Relaxed point defects in CaPtIn2 (Cmcm)

Each is one defect in a periodic cell, named by the atoms that it adds and removes. Nearby atoms may have rearranged, and its site needn't be the most stable one. Unless it was free, the lattice is the bulk crystal's, which may come from another functional.

One In vacancy (Ca12In23Pt12), relaxed in r2SCAN:
47
Lattice="0 10.4683 0 6.6383 -5.2341 7.8308 0 -20.9365 -15.6617" pbc="T T T"
Ca 0 -9.703 -13.764
Pt 0 -12.717 -13.698
In 0 -6.816 -12.264
In 2.215 -11.966 -12.155
In 2.207 -19.458 -11.301
In 0 -14.189 -11.339
Pt 4.419 -18.665 -9.787
Ca 2.2 -16.404 -9.804
Pt 2.213 -13.427 -9.788
Ca 0 -11.166 -9.796
Pt 0 -8.193 -9.778
Ca 4.508 -21.659 -9.733
In 4.486 -14.11 -8.22
In 2.221 -8.952 -8.228
In 0 -3.721 -8.24
In 4.418 -17.18 -7.429
In 2.209 -11.975 -7.429
In 0 -6.733 -7.427
Ca 4.476 -9.803 -5.899
Pt 2.22 -7.498 -5.884
Ca 2.226 -4.525 -5.874
Pt 0 -2.259 -5.872
Ca 0 0.717 -5.889
Pt 4.335 -12.772 -5.815
In 4.423 -6.732 -4.324
In 2.179 -1.484 -4.3
In 0 3.725 -4.342
In 4.432 -14.224 -3.47
In 2.252 -8.929 -3.529
In 0 -3.723 -3.502
Ca 4.438 -11.169 -1.973
Pt 4.425 -8.193 -1.957
Pt 2.219 -2.963 -1.956
Pt 0 2.204 -2.015
Ca 2.13 -5.956 -1.902
Ca 0 -0.668 -1.947
In 4.418 -3.717 -0.397
In 2.152 1.592 -0.389
In 0 6.808 -0.404
In 4.429 -6.741 0.402
In 2.22 -1.478 0.402
Pt 4.418 -2.264 1.947
Ca 2.162 5.9 1.932
Ca 4.413 0.71 1.957
Pt 2.304 2.93 2.015
In 4.459 3.75 3.53
In 4.387 -3.695 4.302
